Relaxed surfaces of NaZr4Se6Te2 (C2/m)

Miller indices refer to the conventional cell with roughly a = 13.4 Å, b = 7.7 Å, c = 8.3 Å, beta = 117.4°. A slab's termination, or an adsorbate's site, needn't be the most stable one. Unless it was free, the lattice is the bulk crystal's, which may come from another functional.

A (001) slab with H added as an adsorbate (1 H, 4 Na, 24 Se, 8 Te and 16 Zr atoms), relaxed in r2SCAN with the first 27 atoms held:
53
Lattice="7.7032 0 0 -0.0197 13.3309 0 0 0 29.7638" pbc="T T F"
Na 0.004 13.318 6.533
Te 6.115 5.354 8.056
Te 2.29 12 8.053
Se 4.197 2.018 8.404
Se 0.343 2.057 8.397
Se 2.257 5.348 8.386
Se 0.328 8.692 8.394
Se 4.187 8.69 8.383
Se 6.079 12.003 8.397
Zr 0.338 4.289 9.944
Zr 4.182 4.264 9.932
Zr 2.273 7.565 9.905
Zr 6.099 7.574 9.924
Zr 0.328 10.894 9.945
Zr 2.274 0.924 9.956
Zr 6.112 0.923 9.971
Zr 4.179 10.867 9.952
Se 6.126 3.153 11.494
Se 0.334 6.471 11.494
Se 4.187 6.469 11.476
Se 2.261 9.798 11.493
Se 0.33 13.128 11.47
Se 4.173 13.11 11.492
Te 2.238 3.153 11.827
Te 6.088 9.809 11.832
Na 4.522 1.836 13.627
Na 0.675 8.489 13.637
Te 2.844 7.169 15.45
Te 6.663 0.396 15.558
Se 2.791 0.554 15.569
Se 0.875 3.811 15.777
Se 4.733 3.822 15.766
Se 6.653 7.184 15.763
Se 0.909 10.541 15.838
Se 4.672 10.527 15.861
Zr 2.79 2.67 17.327
Zr 6.67 2.657 17.295
Zr 0.88 6.037 17.297
Zr 4.742 6.01 17.296
Zr 6.654 9.459 17.32
Zr 2.796 9.392 17.391
Zr 1.087 12.782 17.422
Zr 4.475 12.771 17.427
H 2.798 0.097 18.025
Se 2.814 4.94 18.815
Se 6.659 11.676 18.837
Se 0.852 1.669 18.91
Se 4.754 1.669 18.902
Se 0.827 8.233 18.856
Se 4.758 8.205 18.865
Te 6.658 4.944 19.156
Te 2.741 11.379 19.466
Na 5.275 10.226 20.769

A (001) slab with H added as an adsorbate (1 H, 4 Na, 24 Se, 8 Te and 16 Zr atoms), relaxed in r2SCAN with the first 27 atoms held:
53
Lattice="7.7032 0 0 -0.0197 13.3309 0 0 0 29.7638" pbc="T T F"
Na 0.004 13.318 6.533
Te 6.115 5.354 8.056
Te 2.29 12 8.053
Se 4.197 2.018 8.404
Se 0.343 2.057 8.397
Se 2.257 5.348 8.386
Se 0.328 8.692 8.394
Se 4.187 8.69 8.383
Se 6.079 12.003 8.397
Zr 0.338 4.289 9.944
Zr 4.182 4.264 9.932
Zr 2.273 7.565 9.905
Zr 6.099 7.574 9.924
Zr 0.328 10.894 9.945
Zr 2.274 0.924 9.956
Zr 6.112 0.923 9.971
Zr 4.179 10.867 9.952
Se 6.126 3.153 11.494
Se 0.334 6.471 11.494
Se 4.187 6.469 11.476
Se 2.261 9.798 11.493
Se 0.33 13.128 11.47
Se 4.173 13.11 11.492
Te 2.238 3.153 11.827
Te 6.088 9.809 11.832
Na 4.522 1.836 13.627
Na 0.675 8.489 13.637
Te 6.86 0.493 15.377
Te 3.01 7.194 15.408
Se 2.976 0.489 15.726
Se 1.051 3.869 15.707
Se 4.919 3.877 15.693
Se 6.829 7.283 15.889
Se 0.979 10.479 15.92
Se 4.979 10.466 15.947
Zr 2.972 2.76 17.267
Zr 6.846 2.751 17.258
Zr 4.924 6.042 17.277
Zr 1.053 6.054 17.283
Zr 2.977 9.394 17.319
Zr 1.026 12.779 17.29
Zr 4.903 12.761 17.285
Zr 6.854 9.401 17.767
Se 1.064 1.668 18.803
Se 4.908 1.668 18.794
Se 2.992 4.923 18.805
Se 1.235 8.144 18.937
Se 4.73 8.12 18.937
Se 6.835 11.91 18.939
Te 6.835 4.924 19.149
Te 2.94 11.684 19.191
H 6.871 9.422 19.605
Na 5.241 10.31 20.717

A (001) slab with H added as an adsorbate (1 H, 4 Na, 24 Se, 8 Te and 16 Zr atoms), relaxed in r2SCAN with the first 27 atoms held:
53
Lattice="7.7032 0 0 -0.0197 13.3309 0 0 0 29.7638" pbc="T T F"
Na 0.004 13.318 6.533
Te 6.115 5.354 8.056
Te 2.29 12 8.053
Se 4.197 2.018 8.404
Se 0.343 2.057 8.397
Se 2.257 5.348 8.386
Se 0.328 8.692 8.394
Se 4.187 8.69 8.383
Se 6.079 12.003 8.397
Zr 0.338 4.289 9.944
Zr 4.182 4.264 9.932
Zr 2.273 7.565 9.905
Zr 6.099 7.574 9.924
Zr 0.328 10.894 9.945
Zr 2.274 0.924 9.956
Zr 6.112 0.923 9.971
Zr 4.179 10.867 9.952
Se 6.126 3.153 11.494
Se 0.334 6.471 11.494
Se 4.187 6.469 11.476
Se 2.261 9.798 11.493
Se 0.33 13.128 11.47
Se 4.173 13.11 11.492
Te 2.238 3.153 11.827
Te 6.088 9.809 11.832
Na 4.522 1.836 13.627
Na 0.675 8.489 13.637
Te 6.786 0.451 15.406
Te 2.931 7.278 15.541
Se 2.909 0.502 15.746
Se 0.99 3.877 15.734
Se 4.834 3.873 15.716
Se 6.762 7.191 15.757
Se 1.043 10.482 15.885
Se 4.773 10.473 15.92
Zr 6.778 2.738 17.244
Zr 2.895 2.755 17.305
Zr 0.999 6.069 17.322
Zr 4.828 6.058 17.286
Zr 6.775 9.397 17.332
Zr 0.988 12.738 17.304
Zr 4.812 12.738 17.313
Zr 2.913 9.408 17.695
Se 0.965 1.661 18.81
Se 4.855 1.665 18.808
Se 2.923 4.942 18.837
Se 4.999 8.124 18.944
Se 6.766 11.666 18.893
Se 0.861 8.192 18.956
Te 6.761 4.9 19.143
Te 2.853 11.92 19.293
H 2.987 9.466 19.524
Na 5 10.299 20.692

A (001) slab with H added as an adsorbate (1 H, 4 Na, 24 Se, 8 Te and 16 Zr atoms), relaxed in r2SCAN with the first 27 atoms held:
53
Lattice="7.7032 0 0 -0.0197 13.3309 0 0 0 29.7638" pbc="T T F"
Na 0.004 13.318 6.533
Te 6.115 5.354 8.056
Te 2.29 12 8.053
Se 4.197 2.018 8.404
Se 0.343 2.057 8.397
Se 2.257 5.348 8.386
Se 0.328 8.692 8.394
Se 4.187 8.69 8.383
Se 6.079 12.003 8.397
Zr 0.338 4.289 9.944
Zr 4.182 4.264 9.932
Zr 2.273 7.565 9.905
Zr 6.099 7.574 9.924
Zr 0.328 10.894 9.945
Zr 2.274 0.924 9.956
Zr 6.112 0.923 9.971
Zr 4.179 10.867 9.952
Se 6.126 3.153 11.494
Se 0.334 6.471 11.494
Se 4.187 6.469 11.476
Se 2.261 9.798 11.493
Se 0.33 13.128 11.47
Se 4.173 13.11 11.492
Te 2.238 3.153 11.827
Te 6.088 9.809 11.832
Na 4.522 1.836 13.627
Na 0.675 8.489 13.637
Te 6.872 0.488 15.23
Te 3.011 7.176 15.447
Se 1.029 3.79 15.809
Se 4.959 3.791 15.792
Se 6.827 7.151 15.762
Se 1.043 10.585 15.814
Se 4.926 10.571 15.841
Se 2.998 0.468 15.874
Zr 2.974 2.72 17.319
Zr 1.066 6.008 17.307
Zr 4.919 5.972 17.296
Zr 6.843 9.374 17.298
Zr 2.977 9.459 17.3
Zr 6.864 2.529 17.41
Zr 5.087 12.849 17.407
Zr 0.875 12.88 17.4
H 6.866 0.496 17.818
Se 2.996 4.978 18.848
Se 4.89 8.226 18.829
Se 1.079 8.265 18.828
Se 1.165 1.693 19
Se 4.839 1.685 18.974
Se 6.867 11.494 18.998
Te 6.84 4.916 19.163
Te 2.951 11.692 19.161
Na 5.052 10.237 20.765

A (001) slab (4 Na, 24 Se, 8 Te and 16 Zr atoms), relaxed in r2SCAN with the first 27 atoms held:
52
Lattice="7.7032 0 0 -0.0197 13.3309 0 0 0 29.7638" pbc="T T F"
Na 0.004 13.318 6.533
Te 6.115 5.354 8.056
Te 2.29 12 8.053
Se 4.197 2.018 8.404
Se 0.343 2.057 8.397
Se 2.257 5.348 8.386
Se 0.328 8.692 8.394
Se 4.187 8.69 8.383
Se 6.079 12.003 8.397
Zr 0.338 4.289 9.944
Zr 4.182 4.264 9.932
Zr 2.273 7.565 9.905
Zr 6.099 7.574 9.924
Zr 0.328 10.894 9.945
Zr 2.274 0.924 9.956
Zr 6.112 0.923 9.971
Zr 4.179 10.867 9.952
Se 6.126 3.153 11.494
Se 0.334 6.471 11.494
Se 4.187 6.469 11.476
Se 2.261 9.798 11.493
Se 0.33 13.128 11.47
Se 4.173 13.11 11.492
Te 2.238 3.153 11.827
Te 6.088 9.809 11.832
Na 4.522 1.836 13.627
Na 0.675 8.489 13.637
Te 6.825 0.51 15.437
Te 2.97 7.161 15.443
Se 2.949 0.519 15.774
Se 1.024 3.846 15.796
Se 4.878 3.844 15.776
Se 6.789 7.162 15.774
Se 1.019 10.536 15.776
Se 4.861 10.519 15.797
Zr 6.816 2.741 17.349
Zr 1.029 6.05 17.339
Zr 4.871 6.026 17.325
Zr 2.937 9.391 17.309
Zr 6.803 9.389 17.295
Zr 1.012 12.778 17.318
Zr 4.863 12.752 17.324
Zr 2.939 2.749 17.366
Se 1.026 1.62 18.888
Se 4.884 1.619 18.877
Se 2.956 4.963 18.886
Se 1.015 8.296 18.864
Se 4.869 8.255 18.87
Se 6.817 11.64 18.873
Te 6.8 4.958 19.215
Te 2.904 11.641 19.213
Na 5.198 10.318 20.735

A (001) slab with N added as an adsorbate (1 N, 4 Na, 24 Se, 8 Te and 16 Zr atoms), relaxed in r2SCAN with the first 27 atoms held:
53
Lattice="7.7032 0 0 -0.0197 13.3309 0 0 0 29.7638" pbc="T T F"
Na 0.004 13.318 6.533
Te 6.115 5.354 8.056
Te 2.29 12 8.053
Se 4.197 2.018 8.404
Se 0.343 2.057 8.397
Se 2.257 5.348 8.386
Se 0.328 8.692 8.394
Se 4.187 8.69 8.383
Se 6.079 12.003 8.397
Zr 0.338 4.289 9.944
Zr 4.182 4.264 9.932
Zr 2.273 7.565 9.905
Zr 6.099 7.574 9.924
Zr 0.328 10.894 9.945
Zr 2.274 0.924 9.956
Zr 6.112 0.923 9.971
Zr 4.179 10.867 9.952
Se 6.126 3.153 11.494
Se 0.334 6.471 11.494
Se 4.187 6.469 11.476
Se 2.261 9.798 11.493
Se 0.33 13.128 11.47
Se 4.173 13.11 11.492
Te 2.238 3.153 11.827
Te 6.088 9.809 11.832
Na 4.522 1.836 13.627
Na 0.675 8.489 13.637
Te 6.639 0.482 15.53
Te 2.9 7.326 15.6
Se 2.908 0.618 15.738
Se 0.949 10.499 15.738
Se 0.925 3.887 15.828
Se 4.809 3.888 15.812
Se 6.727 7.171 15.796
Se 4.78 10.551 15.847
Zr 6.714 9.437 17.238
Zr 0.993 12.769 17.251
Zr 2.857 2.782 17.373
Zr 6.714 2.75 17.369
Zr 0.971 6.074 17.366
Zr 4.79 6.089 17.365
Zr 4.591 12.694 17.538
Zr 2.868 9.675 17.584
N 2.718 11.767 17.983
Se 6.815 11.675 18.841
Se 0.946 1.58 18.863
Se 4.771 1.656 18.927
Se 2.877 4.986 18.917
Se 0.925 8.342 18.926
Se 4.852 8.296 18.905
Te 6.731 4.965 19.235
Te 3.144 11.49 20.017
Na 6.716 9.539 20.719

A (001) slab (4 Na, 24 Se, 8 Te and 16 Zr atoms), relaxed in r2SCAN with the first 27 atoms held:
52
Lattice="7.7032 0 0 -0.0197 13.3309 0 0 0 29.7638" pbc="T T F"
Na 0.004 13.318 6.533
Te 6.115 5.354 8.056
Te 2.29 12 8.053
Se 4.197 2.018 8.404
Se 0.343 2.057 8.397
Se 2.257 5.348 8.386
Se 0.328 8.692 8.394
Se 4.187 8.69 8.383
Se 6.079 12.003 8.397
Zr 0.338 4.289 9.944
Zr 4.182 4.264 9.932
Zr 2.273 7.565 9.905
Zr 6.099 7.574 9.924
Zr 0.328 10.894 9.945
Zr 2.274 0.924 9.956
Zr 6.112 0.923 9.971
Zr 4.179 10.867 9.952
Se 6.126 3.153 11.494
Se 0.334 6.471 11.494
Se 4.187 6.469 11.476
Se 2.261 9.798 11.493
Se 0.33 13.128 11.47
Se 4.173 13.11 11.492
Te 2.238 3.153 11.827
Te 6.088 9.809 11.832
Na 4.522 1.836 13.627
Na 0.675 8.489 13.637
Te 6.809 0.516 15.492
Te 2.951 7.183 15.477
Se 2.932 0.534 15.819
Se 1.004 3.84 15.835
Se 4.861 3.847 15.821
Se 6.775 7.162 15.784
Se 1.012 10.558 15.781
Se 4.832 10.556 15.793
Zr 6.76 9.427 17.245
Zr 1.014 6.041 17.347
Zr 4.852 6.053 17.35
Zr 2.93 9.444 17.336
Zr 6.792 2.735 17.394
Zr 2.925 2.75 17.412
Zr 1.004 12.771 17.373
Zr 4.831 12.766 17.378
Se 1.007 1.625 18.933
Se 4.862 1.633 18.931
Se 2.937 4.989 18.913
Se 0.999 8.311 18.873
Se 4.855 8.307 18.881
Se 6.775 11.621 18.903
Te 6.781 4.983 19.24
Te 2.917 11.629 19.25
Na 6.795 9.38 20.725
